Relaxed crystal structures

CrSe2 (Pnnm), relaxed in r2SCAN:
{"group": "Pnnm", "cell": {"a": 5.236, "b": 6.113, "c": 3.68}, "sites": [["Cr", "2a", 0, 0, 0], ["Se", "4g", 0.2216, 0.3635, 0]]}
